Relaxed structures from a DFT study of Zr on Mo's site beside a vacancy of Te in free-standing monolayer 2H-MoTe2

They can include metastable forms and reference structures, such as a clean host or a free molecule. Learned potentials proposed many of the starting structures, and made any amorphous part.

A slab (Mo35Te71Zr, net moment 2 μB), relaxed in HSE06:
107
Lattice="21.0747 0 0 -10.5374 18.2512 0 0 0 20" pbc="T T F"
Te 0.007 2.134 8.136
Te -1.786 5.149 8.088
Te 1.799 5.109 8.147
Te -8.703 17.166 8.108
Te 3.533 2.043 8.203
Te 17.549 2.014 8.212
Te 3.529 8.128 8.243
Te 5.212 17.215 8.231
Te 8.694 17.18 8.168
Te 7.037 2.039 8.261
Te 10.536 2.034 8.283
Te 14.043 2.033 8.261
Te 5.277 5.079 8.27
Te 8.787 5.077 8.279
Te 12.296 5.074 8.282
Te 15.809 5.08 8.256
Te -3.525 8.131 8.251
Te 0.006 8.123 8.253
Te 7.034 8.117 8.276
Te 10.539 8.112 8.284
Te 14.045 8.117 8.272
Te 5.264 11.146 8.269
Te 12.295 11.148 8.279
Te -5.264 11.153 8.273
Te -1.758 11.164 8.255
Te 1.756 11.162 8.258
Te 8.783 11.15 8.28
Te -7.015 14.175 8.271
Te -3.51 14.196 8.267
Te -0.005 14.196 8.271
Te 3.501 14.187 8.267
Te 7.01 14.17 8.27
Te 10.545 14.194 8.269
Te -5.251 17.244 8.268
Te -1.751 17.239 8.266
Te 1.741 17.237 8.27
Mo 1.757 3.13 9.905
Mo -1.745 3.223 9.879
Mo 3.492 0.03 10.006
Mo 14.045 0 10.048
Mo 5.256 3.035 10.035
Mo 15.828 3.047 10.025
Mo -0.008 6.005 9.965
Mo -3.464 6.077 10.018
Mo 3.482 6.1 10.028
Mo -1.766 9.129 10.033
Mo 1.778 9.126 10.034
Mo -8.772 15.208 10.042
Mo 5.252 15.216 10.049
Mo 8.777 15.186 10.04
Zr -10.464 18.218 9.969
Mo 6.965 18.212 10.006
Mo 7.042 0.017 10.051
Mo 10.533 0 10.062
Mo 12.303 3.042 10.064
Mo 8.774 3.052 10.066
Mo 7.028 6.093 10.061
Mo 10.54 6.086 10.071
Mo 14.066 6.092 10.057
Mo 5.264 9.118 10.058
Mo 8.784 9.126 10.07
Mo 12.296 9.122 10.07
Mo 15.806 9.12 10.057
Mo 7.01 12.15 10.061
Mo -7.017 12.153 10.063
Mo -3.504 12.168 10.057
Mo -0.003 12.16 10.051
Mo 3.507 12.162 10.056
Mo 10.541 12.17 10.063
Mo -5.264 15.208 10.052
Mo -1.76 15.213 10.058
Mo 1.753 15.207 10.057
Te 17.69 2.032 11.731
Te 7.002 2.036 11.843
Te 10.538 2.032 11.848
Te 14.086 2.034 11.833
Te 3.406 2.051 11.767
Te -1.706 5.039 11.824
Te 1.718 5.027 11.789
Te 5.244 5.069 11.816
Te 12.31 5.071 11.849
Te 15.848 5.066 11.815
Te -3.497 8.095 11.824
Te 0.005 8.057 11.769
Te 3.501 8.102 11.838
Te -5.257 11.149 11.847
Te -1.752 11.141 11.839
Te 1.75 11.141 11.837
Te 5.258 11.145 11.849
Te -7.024 14.196 11.836
Te -3.516 14.199 11.846
Te -0.004 14.19 11.84
Te 3.509 14.192 11.843
Te 7.019 14.191 11.832
Te 10.544 14.216 11.831
Te -1.762 17.24 11.849
Te 1.754 17.239 11.843
Te 5.249 17.24 11.84
Te 8.721 17.23 11.846
Te -5.288 17.269 11.807
Te 8.777 5.074 11.856
Te 7.021 8.113 11.853
Te 10.539 8.113 11.859
Te 14.059 8.11 11.854
Te 8.781 11.159 11.852
Te 12.296 11.155 11.854
Te -8.724 17.234 11.912

A slab (Mo35Te71Zr), relaxed in HSE06:
107
Lattice="21.0747 0 0 -10.5374 18.2512 0 0 0 20" pbc="T T F"
Te -0.004 2.16 8.036
Te 1.777 5.156 8.145
Te -1.789 5.112 8.21
Te 3.519 2.013 8.26
Te 7.025 2.027 8.341
Te 14.046 2.035 8.342
Te 17.556 2.042 8.259
Te 5.27 5.075 8.31
Te 15.797 5.074 8.333
Te -3.529 8.129 8.312
Te -0.009 8.15 8.295
Te 3.523 8.13 8.317
Te 7.031 8.11 8.344
Te -1.759 11.171 8.326
Te 1.758 11.174 8.321
Te -6.995 14.163 8.316
Te 0.003 14.204 8.342
Te 3.512 14.203 8.348
Te 7.004 14.171 8.323
Te -8.728 17.199 8.325
Te -5.219 17.21 8.3
Te -1.741 17.241 8.34
Te 1.75 17.243 8.338
Te 5.256 17.242 8.341
Te 8.751 17.198 8.291
Te 10.54 2.034 8.356
Te 8.781 5.068 8.357
Te 12.288 5.071 8.355
Te 10.538 8.109 8.368
Te 14.042 8.109 8.35
Te -5.27 11.147 8.355
Te 8.781 11.148 8.362
Te 12.295 11.149 8.364
Te 5.27 11.154 8.354
Te -3.507 14.195 8.354
Te 10.536 14.2 8.386
Mo -1.696 3.083 9.94
Mo 1.692 3.176 9.894
Mo 0.01 6.054 10.01
Mo 10.54 0.002 10.137
Mo 14.033 0.005 10.125
Mo 17.564 0.043 10.085
Zr -0.035 0.241 10.103
Mo 8.77 3.037 10.138
Mo 12.301 3.047 10.142
Mo 15.839 3.038 10.101
Mo 5.222 3.052 10.086
Mo -3.49 6.094 10.084
Mo 3.476 6.063 10.069
Mo 7.004 6.082 10.127
Mo 10.534 6.079 10.149
Mo 14.049 6.084 10.135
Mo -1.77 9.133 10.098
Mo 1.755 9.137 10.093
Mo 5.271 9.114 10.127
Mo 8.771 9.12 10.149
Mo 15.808 9.112 10.132
Mo -7.017 12.172 10.146
Mo -3.507 12.163 10.132
Mo 0.002 12.167 10.121
Mo 3.502 12.169 10.129
Mo 7.023 12.172 10.144
Mo -8.692 15.144 10.14
Mo -5.282 15.214 10.131
Mo -1.749 15.218 10.132
Mo 1.755 15.221 10.132
Mo 5.283 15.202 10.131
Mo 8.707 15.174 10.14
Mo -6.936 18.237 10.083
Mo -3.514 18.236 10.121
Mo 12.302 9.125 10.151
Mo 10.536 12.152 10.153
Te 3.331 2.05 11.79
Te 17.72 2.067 11.834
Te -1.688 5.005 11.819
Te 1.682 5.012 11.84
Te -0.004 8.067 11.839
Te 6.969 2.032 11.894
Te 10.536 2.032 11.925
Te 14.091 2.036 11.909
Te 5.215 5.06 11.886
Te 8.76 5.065 11.924
Te 12.302 5.068 11.933
Te 15.844 5.064 11.888
Te -3.49 8.089 11.9
Te 3.485 8.079 11.879
Te 7.008 8.098 11.928
Te 10.536 8.107 11.934
Te 14.062 8.101 11.932
Te -5.255 11.138 11.921
Te -1.748 11.14 11.908
Te 1.749 11.14 11.908
Te 5.254 11.141 11.915
Te 8.772 11.148 11.938
Te 12.302 11.151 11.939
Te -3.508 14.197 11.911
Te 0.004 14.193 11.914
Te 3.512 14.202 11.915
Te 10.536 14.212 11.904
Te -8.718 17.244 11.909
Te -5.251 17.243 11.925
Te -1.755 17.244 11.921
Te 1.76 17.244 11.926
Te 8.733 17.248 11.941
Te 5.286 17.269 11.888
Te -6.987 14.176 11.964
Te 6.994 14.182 11.955

A slab (Mo35Te71Zr, charge -1, net moment 1 μB), relaxed in r2SCAN+rVV10:
107
Lattice="21.2375 0 0 -10.6187 18.3922 0 0 0 20" pbc="T T F"
Te 0 2.14 7.992
Te 3.513 2.072 8.32
Te 17.725 2.072 8.32
Te -1.794 5.126 8.26
Te 1.794 5.126 8.26
Te 0 8.205 8.327
Te -8.816 17.339 8.331
Te 8.816 17.34 8.331
Te 7.072 2.053 8.39
Te 10.619 2.053 8.411
Te 14.165 2.053 8.39
Te 5.315 5.114 8.371
Te 8.85 5.111 8.408
Te 12.387 5.111 8.409
Te 15.922 5.114 8.371
Te -3.548 8.184 8.359
Te 3.548 8.184 8.358
Te 7.083 8.175 8.4
Te 10.619 8.175 8.42
Te 14.154 8.175 8.4
Te -5.309 11.239 8.398
Te 5.309 11.239 8.398
Te 8.849 11.241 8.408
Te 12.388 11.241 8.408
Te -1.772 11.257 8.367
Te 1.772 11.257 8.367
Te -7.053 14.283 8.361
Te -3.536 14.314 8.389
Te 0 14.317 8.385
Te 3.536 14.314 8.389
Te 7.053 14.283 8.362
Te 10.618 14.325 8.428
Te -5.292 17.375 8.37
Te -1.762 17.381 8.383
Te 1.762 17.381 8.383
Te 5.292 17.376 8.372
Mo -1.611 3.077 9.982
Mo 1.61 3.077 9.982
Mo 3.548 0.035 10.122
Mo 17.69 0.036 10.123
Zr 0.001 0.288 10.119
Mo -3.518 6.127 10.132
Mo 0 6.108 10.055
Mo 3.518 6.127 10.132
Mo -1.77 9.2 10.143
Mo 1.77 9.2 10.143
Mo 7.088 0.001 10.175
Mo 10.619 -0.001 10.19
Mo 14.149 0.003 10.175
Mo 5.266 3.076 10.151
Mo 8.834 3.068 10.198
Mo 12.403 3.068 10.198
Mo 15.97 3.075 10.152
Mo 7.068 6.131 10.189
Mo 10.618 6.129 10.207
Mo 14.168 6.132 10.19
Mo -5.299 9.186 10.181
Mo 5.299 9.187 10.181
Mo 8.839 9.201 10.204
Mo 12.398 9.2 10.204
Mo -7.075 12.271 10.193
Mo -3.53 12.265 10.178
Mo 0 12.263 10.167
Mo 3.529 12.266 10.178
Mo 7.075 12.271 10.194
Mo 10.618 12.257 10.202
Mo -8.764 15.299 10.181
Mo -5.32 15.326 10.176
Mo -1.767 15.34 10.18
Mo 1.767 15.34 10.18
Mo 5.319 15.325 10.176
Mo 8.764 15.301 10.182
Te 3.34 2.082 11.863
Te 17.897 2.083 11.864
Te -1.684 5.02 11.869
Te 1.684 5.02 11.868
Te -3.507 8.145 11.949
Te 0 8.122 11.898
Te 3.506 8.145 11.949
Te 10.619 14.346 11.948
Te -5.332 17.403 11.946
Te 5.332 17.404 11.946
Te 10.619 2.046 11.983
Te 7.023 2.05 11.965
Te 14.214 2.051 11.966
Te 5.261 5.102 11.954
Te 8.833 5.107 11.992
Te 12.404 5.107 11.992
Te 15.975 5.102 11.954
Te 7.06 8.169 11.988
Te 10.619 8.177 11.995
Te 14.177 8.169 11.988
Te -5.293 11.232 11.972
Te -1.761 11.225 11.958
Te 1.761 11.225 11.959
Te 5.293 11.232 11.973
Te 8.841 11.248 11.996
Te 12.396 11.249 11.995
Te -7.048 14.301 12.008
Te -3.539 14.315 11.968
Te 0 14.304 11.967
Te 3.538 14.315 11.969
Te 7.048 14.301 12.007
Te -8.819 17.401 11.965
Te -1.776 17.378 11.981
Te 1.776 17.378 11.981
Te 8.82 17.402 11.966

A slab (Mo35Te71Zr, charge -1, net moment 1 μB), relaxed in r2SCAN+rVV10:
107
Lattice="21.2375 0 0 -10.6187 18.3922 0 0 0 20" pbc="T T F"
Te 0 2.132 8.102
Te 3.55 2.057 8.211
Te 17.687 2.057 8.208
Te -1.808 5.144 8.157
Te 1.808 5.143 8.158
Te -8.784 17.312 8.167
Te 8.785 17.312 8.165
Te 7.083 2.053 8.281
Te 10.618 2.051 8.307
Te 14.154 2.053 8.279
Te 5.314 5.117 8.284
Te 8.85 5.117 8.301
Te 12.386 5.117 8.301
Te 15.924 5.117 8.283
Te -3.551 8.189 8.261
Te 0 8.183 8.26
Te 3.551 8.189 8.262
Te 7.084 8.182 8.297
Te 10.618 8.181 8.313
Te 14.153 8.182 8.296
Te -5.305 11.238 8.296
Te -1.77 11.246 8.273
Te 1.769 11.246 8.273
Te 5.304 11.237 8.296
Te 8.849 11.245 8.301
Te 12.388 11.245 8.302
Te -7.059 14.283 8.276
Te -3.532 14.303 8.284
Te -0.001 14.307 8.29
Te 3.531 14.303 8.282
Te 7.059 14.283 8.275
Te 10.618 14.322 8.315
Te -5.287 17.368 8.277
Te -1.762 17.372 8.282
Te 1.761 17.372 8.281
Te 5.287 17.368 8.275
Mo -1.734 3.131 9.906
Mo 1.732 3.13 9.908
Zr 0 0.028 9.996
Mo 3.539 0.029 10.019
Mo 17.699 0.03 10.018
Mo -3.507 6.141 10.045
Mo 0 6.064 9.981
Mo 3.507 6.141 10.047
Mo 7.095 0.008 10.072
Mo 14.142 0.009 10.07
Mo 5.283 3.062 10.055
Mo 8.836 3.074 10.091
Mo 12.401 3.074 10.09
Mo 15.954 3.061 10.053
Mo 7.076 6.14 10.088
Mo 10.618 6.132 10.1
Mo 14.161 6.14 10.086
Mo -5.301 9.188 10.084
Mo -1.781 9.194 10.056
Mo 1.78 9.194 10.056
Mo 5.3 9.188 10.084
Mo 8.842 9.204 10.099
Mo 12.395 9.204 10.099
Mo -7.067 12.258 10.09
Mo -3.526 12.261 10.081
Mo 0 12.251 10.074
Mo 3.526 12.261 10.08
Mo 7.067 12.258 10.089
Mo 10.618 12.261 10.093
Mo -8.796 15.322 10.068
Mo -5.302 15.317 10.074
Mo -1.771 15.331 10.081
Mo 1.77 15.33 10.08
Mo 5.301 15.317 10.072
Mo 8.796 15.323 10.067
Mo 0 18.386 10.086
Te 3.402 2.062 11.785
Te 17.834 2.062 11.784
Te -1.72 5.044 11.802
Te 1.719 5.044 11.803
Te 5.274 5.104 11.847
Te 15.963 5.104 11.845
Te -0.001 8.112 11.802
Te 10.618 14.35 11.842
Te -5.329 17.398 11.836
Te 5.329 17.398 11.833
Te 7.042 2.049 11.868
Te 10.619 2.046 11.874
Te 14.195 2.049 11.866
Te 8.838 5.111 11.888
Te 12.4 5.111 11.887
Te -3.52 8.157 11.863
Te 3.519 8.158 11.864
Te 7.067 8.177 11.887
Te 10.619 8.181 11.889
Te 14.17 8.176 11.887
Te -5.295 11.235 11.876
Te -1.762 11.223 11.868
Te 1.762 11.223 11.867
Te 5.295 11.236 11.876
Te 8.845 11.254 11.89
Te 12.392 11.254 11.889
Te -7.065 14.306 11.881
Te -3.538 14.308 11.875
Te 0 14.3 11.867
Te 3.537 14.308 11.874
Te 7.064 14.307 11.88
Te -8.802 17.38 11.898
Te -1.775 17.373 11.878
Te 1.775 17.373 11.877
Te 8.801 17.38 11.898

A slab (Mo35Te71Zr, charge -1, net moment 1 μB), relaxed in r2SCAN+rVV10:
107
Lattice="21.2375 0 0 -10.6187 18.3922 0 0 0 20" pbc="T T F"
Te -0.005 2.163 8.034
Te -1.8 5.152 8.21
Te 1.79 5.186 8.163
Te 8.817 17.327 8.234
Te 3.519 2.035 8.283
Te 7.075 2.047 8.341
Te 14.159 2.052 8.344
Te 17.71 2.058 8.274
Te 5.306 5.109 8.323
Te 15.925 5.112 8.335
Te -3.552 8.192 8.319
Te -0.006 8.215 8.294
Te 3.55 8.192 8.325
Te -5.306 11.237 8.349
Te -1.772 11.259 8.334
Te 1.774 11.261 8.33
Te -3.533 14.303 8.349
Te 0.004 14.315 8.345
Te 3.54 14.311 8.347
Te 10.616 14.298 8.346
Te -8.805 17.329 8.274
Te -5.267 17.351 8.304
Te 1.767 17.376 8.348
Te 5.299 17.376 8.332
Te 10.62 2.05 8.364
Te 8.846 5.108 8.369
Te 12.387 5.11 8.367
Te 7.082 8.176 8.357
Te 10.619 8.171 8.37
Te 14.155 8.176 8.362
Te 5.309 11.243 8.351
Te 8.85 11.235 8.368
Te 12.389 11.236 8.37
Te -7.071 14.287 8.354
Te 7.08 14.296 8.356
Te -1.76 17.375 8.352
Mo -1.67 3.119 9.944
Mo 1.654 3.193 9.914
Mo 0.007 6.107 10.018
Mo 7.071 0 10.132
Mo 10.622 0.003 10.15
Mo 14.155 0.009 10.134
Mo 17.715 0.016 10.081
Zr -0.05 0.162 10.065
Mo 5.269 3.067 10.1
Mo 15.963 3.063 10.109
Mo -3.512 6.138 10.094
Mo 3.499 6.114 10.086
Mo 7.055 6.129 10.144
Mo 14.169 6.13 10.148
Mo -5.298 9.195 10.143
Mo -1.777 9.203 10.108
Mo 1.768 9.205 10.106
Mo 5.304 9.195 10.141
Mo -3.537 12.26 10.142
Mo 0.003 12.266 10.132
Mo 3.536 12.264 10.14
Mo -5.298 15.34 10.136
Mo -1.765 15.327 10.143
Mo 1.77 15.332 10.143
Mo 5.307 15.336 10.136
Mo 8.86 15.318 10.133
Mo 12.385 15.302 10.132
Mo -7.035 18.351 10.08
Mo 8.835 3.058 10.153
Mo 12.399 3.066 10.155
Mo 10.617 6.13 10.163
Mo 8.847 9.189 10.161
Mo 12.389 9.192 10.162
Mo -7.06 12.249 10.152
Mo 7.068 12.253 10.152
Mo 10.618 12.267 10.157
Te 3.332 2.058 11.787
Te 17.882 2.073 11.823
Te -1.693 5.04 11.838
Te 7.019 2.048 11.921
Te 10.618 2.046 11.944
Te 14.209 2.051 11.928
Te 1.685 5.05 11.858
Te 5.25 5.092 11.906
Te 8.827 5.104 11.942
Te 12.402 5.107 11.949
Te 15.976 5.098 11.908
Te -0.003 8.129 11.858
Te 3.511 8.144 11.9
Te -3.513 8.151 11.915
Te 7.061 8.167 11.944
Te 14.175 8.169 11.944
Te -5.294 11.232 11.945
Te -1.762 11.228 11.922
Te 1.765 11.228 11.923
Te 5.296 11.235 11.941
Te 8.844 11.243 11.948
Te 12.394 11.245 11.948
Te -7.076 14.309 11.928
Te -3.539 14.307 11.934
Te 0.004 14.304 11.934
Te 3.545 14.313 11.934
Te 7.083 14.317 11.927
Te 10.616 14.324 11.941
Te -8.818 17.389 11.924
Te -5.311 17.384 11.93
Te -1.776 17.377 11.932
Te 1.782 17.377 11.937
Te 5.341 17.406 11.904
Te 10.618 8.172 11.958
Te 8.822 17.396 11.966

A slab (Mo35Te71Zr, charge -1, net moment 3 μB), relaxed in r2SCAN+rVV10:
107
Lattice="21.2375 0 0 -10.6187 18.3922 0 0 0 20" pbc="T T F"
Te 3.607 2.016 8.143
Te 17.636 2.005 8.145
Te -1.796 5.228 8.077
Te 1.799 5.182 8.133
Te -8.785 17.306 8.137
Te 7.104 2.041 8.249
Te 14.138 2.04 8.248
Te -0.001 2.17 8.168
Te 15.925 5.115 8.246
Te -3.553 8.21 8.24
Te 0.007 8.208 8.24
Te 3.555 8.208 8.231
Te 5.267 17.343 8.239
Te 8.796 17.323 8.194
Te 10.618 2.042 8.274
Te 5.31 5.108 8.267
Te 8.853 5.111 8.269
Te 12.383 5.11 8.271
Te 7.083 8.179 8.276
Te 10.617 8.176 8.286
Te 14.152 8.183 8.269
Te -5.306 11.246 8.273
Te 5.309 11.24 8.274
Te 8.85 11.241 8.287
Te 12.387 11.24 8.285
Te -1.768 11.258 8.253
Te 1.774 11.257 8.257
Te -7.071 14.287 8.275
Te -3.53 14.302 8.264
Te 0.002 14.306 8.269
Te 3.534 14.298 8.267
Te 7.073 14.285 8.275
Te 10.624 14.308 8.286
Te -5.28 17.359 8.262
Te -1.755 17.363 8.257
Te 1.76 17.363 8.262
Mo 19.35 3.219 9.828
Mo 1.888 3.121 9.864
Zr 0.08 0.025 10.005
Mo 3.54 0.014 10.007
Mo 7.111 0.004 10.048
Mo 5.296 3.021 10.022
Mo 15.947 3.043 10.01
Mo -3.504 6.143 10.002
Mo -0.016 6.106 9.968
Mo 3.507 6.17 10.012
Mo -1.776 9.212 10.035
Mo 1.791 9.209 10.038
Mo 3.531 18.39 10.047
Mo 7.031 18.375 10.01
Mo 8.846 3.069 10.063
Mo 12.394 3.063 10.061
Mo 7.085 6.13 10.058
Mo 10.618 6.126 10.071
Mo 14.163 6.133 10.052
Mo -5.308 9.197 10.06
Mo 5.3 9.194 10.063
Mo 8.846 9.197 10.077
Mo 12.391 9.194 10.076
Mo -7.069 12.251 10.074
Mo -3.527 12.264 10.063
Mo 0.001 12.259 10.058
Mo 3.535 12.262 10.066
Mo 7.067 12.251 10.076
Mo 10.621 12.264 10.08
Mo -8.832 15.324 10.062
Mo -5.294 15.315 10.058
Mo -1.765 15.328 10.062
Mo 1.771 15.325 10.063
Mo 5.297 15.325 10.06
Mo 8.837 15.31 10.063
Mo 0.002 18.384 10.062
Te 3.447 2.039 11.795
Te 7.058 2.044 11.843
Te 14.192 2.048 11.834
Te 17.81 2.046 11.756
Te 1.736 5.047 11.758
Te -1.734 5.063 11.785
Te 5.268 5.091 11.798
Te 15.971 5.095 11.8
Te 0.004 8.139 11.788
Te -3.523 8.157 11.829
Te 3.525 8.162 11.848
Te -5.313 17.391 11.815
Te 5.299 17.377 11.841
Te 10.62 2.042 11.852
Te 8.84 5.106 11.863
Te 12.402 5.106 11.855
Te 7.067 8.165 11.86
Te 10.618 8.17 11.867
Te 14.17 8.166 11.859
Te -5.295 11.234 11.86
Te -1.763 11.23 11.852
Te 1.766 11.23 11.852
Te 5.297 11.231 11.865
Te 8.846 11.242 11.871
Te 12.393 11.24 11.87
Te -7.069 14.304 11.855
Te -3.533 14.306 11.859
Te 0.001 14.301 11.853
Te 3.537 14.304 11.86
Te 7.072 14.303 11.86
Te 10.626 14.328 11.856
Te -8.778 17.373 11.923
Te -1.768 17.37 11.858
Te 1.773 17.372 11.854
Te 8.802 17.384 11.868

A slab (Mo35Te71Zr, charge -1, net moment 1 μB), relaxed in r2SCAN+rVV10:
107
Lattice="21.2375 0 0 -10.6187 18.3922 0 0 0 20" pbc="T T F"
Te 14.028 1.947 8.122
Te 1.824 5.196 8.135
Te -3.505 8.322 8.118
Te -8.76 17.321 8.068
Te 8.735 17.29 8.109
Te 17.584 1.858 8.2
Te 10.584 2.032 8.224
Te 3.491 2.086 8.207
Te 7.077 2.051 8.183
Te 5.337 5.112 8.246
Te 8.885 5.113 8.201
Te 12.458 5.084 8.212
Te -1.65 5.28 8.204
Te 14.222 8.134 8.212
Te 3.569 8.211 8.208
Te 7.113 8.177 8.198
Te 10.662 8.16 8.223
Te 0.034 8.278 8.201
Te 5.315 11.229 8.208
Te 8.869 11.231 8.203
Te 12.41 11.222 8.2
Te -5.298 11.262 8.219
Te -1.753 11.303 8.197
Te 1.779 11.272 8.186
Te -7.053 14.285 8.185
Te -3.545 14.326 8.19
Te -0.024 14.314 8.204
Te 3.506 14.27 8.193
Te 7.044 14.254 8.194
Te 1.703 17.326 8.194
Te 5.184 17.279 8.18
Te -1.796 17.368 8.188
Te 16.118 5.004 8.31
Te 10.632 14.321 8.263
Te -5.324 17.402 8.252
Mo 7.112 0.033 10
Mo 3.48 0.055 10
Te -0.558 2.445 10.003
Mo 15.713 2.789 10.001
Mo 5.326 3.021 10
Mo 12.391 3.032 10
Mo 8.82 3.077 10
Mo 1.872 3.288 10.001
Mo 18.177 3.808 10.002
Mo 10.675 6.098 10
Mo 14.243 6.088 10.001
Mo 3.541 6.177 10
Mo 7.139 6.15 10
Mo 0.181 6.265 10.001
Mo -3.386 6.45 10.001
Mo -5.26 9.201 10
Mo 5.345 9.193 10
Mo 8.873 9.192 10
Mo 12.453 9.179 10
Mo -1.778 9.278 10.001
Mo 1.8 9.271 10
Mo 7.082 12.235 10
Mo 10.642 12.225 10
Mo -7.076 12.264 10
Mo -3.518 12.303 10
Mo 0.017 12.283 10
Mo 3.528 12.254 10
Mo -8.753 15.332 10
Mo -5.308 15.303 10
Mo -1.794 15.341 10
Mo 1.747 15.303 10
Mo 5.256 15.259 10
Mo 8.762 15.287 10
Zr 10.647 18.128 10
Mo 6.932 18.192 10.001
Mo -0.039 18.355 10
Mo 3.437 18.354 10
Te 16.117 5.004 11.692
Te 10.632 14.321 11.737
Te -5.324 17.402 11.748
Te 17.582 1.858 11.803
Te 10.584 2.032 11.776
Te 3.491 2.086 11.794
Te 7.077 2.05 11.817
Te 5.338 5.112 11.754
Te 8.885 5.113 11.799
Te 12.458 5.084 11.789
Te -1.65 5.281 11.799
Te 14.221 8.135 11.789
Te 3.569 8.211 11.793
Te 7.113 8.177 11.802
Te 10.662 8.16 11.777
Te 0.035 8.279 11.8
Te 5.315 11.229 11.792
Te 8.869 11.231 11.797
Te 12.41 11.222 11.8
Te -5.298 11.262 11.781
Te -1.753 11.303 11.803
Te 1.779 11.272 11.815
Te -7.053 14.286 11.815
Te -3.545 14.326 11.81
Te -0.024 14.314 11.796
Te 3.506 14.27 11.807
Te 7.044 14.254 11.806
Te 1.703 17.325 11.806
Te 5.184 17.279 11.82
Te -1.796 17.368 11.812
Te 14.028 1.947 11.879
Te 1.825 5.196 11.866
Te -3.505 8.323 11.883
Te -8.76 17.321 11.932
Te 8.736 17.29 11.891

A slab (Mo35Te71Zr, charge -1, net moment 1 μB), relaxed in HSE06:
107
Lattice="21.0747 0 0 -10.5374 18.2512 0 0 0 20" pbc="T T F"
Te -0.008 2.152 8.061
Te 1.776 5.163 8.129
Te 3.519 2.003 8.245
Te 17.549 2.029 8.229
Te -1.787 5.128 8.181
Te -8.723 17.194 8.249
Te 8.734 17.185 8.195
Te 7.029 2.028 8.308
Te 10.539 2.033 8.327
Te 14.042 2.033 8.307
Te 5.266 5.074 8.291
Te 8.779 5.071 8.332
Te 12.29 5.073 8.328
Te 15.803 5.074 8.308
Te -3.527 8.137 8.289
Te 3.522 8.135 8.296
Te 7.028 8.116 8.324
Te 10.537 8.111 8.335
Te 14.045 8.116 8.328
Te -0.007 8.151 8.277
Te -5.266 11.152 8.32
Te -1.758 11.172 8.307
Te 1.758 11.173 8.303
Te 5.266 11.157 8.321
Te 8.781 11.15 8.336
Te 12.293 11.152 8.338
Te -7.014 14.176 8.324
Te -3.504 14.19 8.319
Te 0.003 14.201 8.317
Te 3.51 14.197 8.317
Te 7.021 14.183 8.325
Te 10.532 14.194 8.322
Te -5.217 17.209 8.272
Te -1.743 17.237 8.318
Te 1.751 17.238 8.313
Te 5.251 17.236 8.304
Mo -1.724 3.105 9.909
Mo 1.705 3.187 9.881
Mo 17.566 0.016 10.048
Zr 21.006 0.111 10.035
Mo 0.008 6.063 9.996
Mo 3.476 6.074 10.05
Mo 10.541 0.002 10.108
Mo 14.037 0.008 10.093
Mo 5.239 3.045 10.06
Mo 8.772 3.036 10.109
Mo 12.3 3.045 10.111
Mo 15.831 3.031 10.068
Mo -3.486 6.102 10.058
Mo 7.003 6.084 10.101
Mo 10.536 6.084 10.12
Mo 14.054 6.085 10.106
Mo -5.261 9.125 10.106
Mo -1.768 9.135 10.077
Mo 1.756 9.137 10.075
Mo 5.265 9.125 10.104
Mo 8.779 9.119 10.12
Mo 12.292 9.123 10.121
Mo -7.007 12.155 10.115
Mo -3.51 12.166 10.107
Mo 0.002 12.17 10.099
Mo 3.506 12.169 10.105
Mo 7.013 12.157 10.114
Mo 10.534 12.173 10.119
Mo -5.253 15.22 10.1
Mo -1.751 15.208 10.106
Mo 1.755 15.213 10.105
Mo 5.261 15.212 10.1
Mo 8.78 15.2 10.098
Mo 12.296 15.179 10.097
Mo -6.958 18.205 10.051
Mo -3.514 18.245 10.093
Te 3.347 2.036 11.755
Te 17.71 2.05 11.794
Te -1.695 5.01 11.8
Te 1.686 5.02 11.825
Te -0.005 8.073 11.822
Te 6.977 2.033 11.871
Te 10.538 2.031 11.894
Te 14.089 2.034 11.879
Te 5.217 5.057 11.857
Te 8.762 5.066 11.892
Te 12.304 5.069 11.899
Te 15.847 5.058 11.854
Te -3.493 8.093 11.876
Te 3.489 8.085 11.859
Te 7.01 8.104 11.897
Te 10.536 8.109 11.909
Te 14.061 8.106 11.897
Te -5.256 11.145 11.901
Te -1.75 11.144 11.883
Te 1.751 11.143 11.883
Te 5.256 11.148 11.897
Te 8.776 11.155 11.903
Te 12.297 11.158 11.902
Te -7.018 14.196 11.887
Te -3.509 14.196 11.891
Te 0.004 14.194 11.891
Te 3.514 14.201 11.891
Te 7.023 14.202 11.885
Te 10.532 14.216 11.892
Te -8.736 17.245 11.882
Te -5.254 17.242 11.893
Te -1.757 17.242 11.888
Te 1.764 17.243 11.892
Te 5.287 17.268 11.859
Te 8.731 17.251 11.939
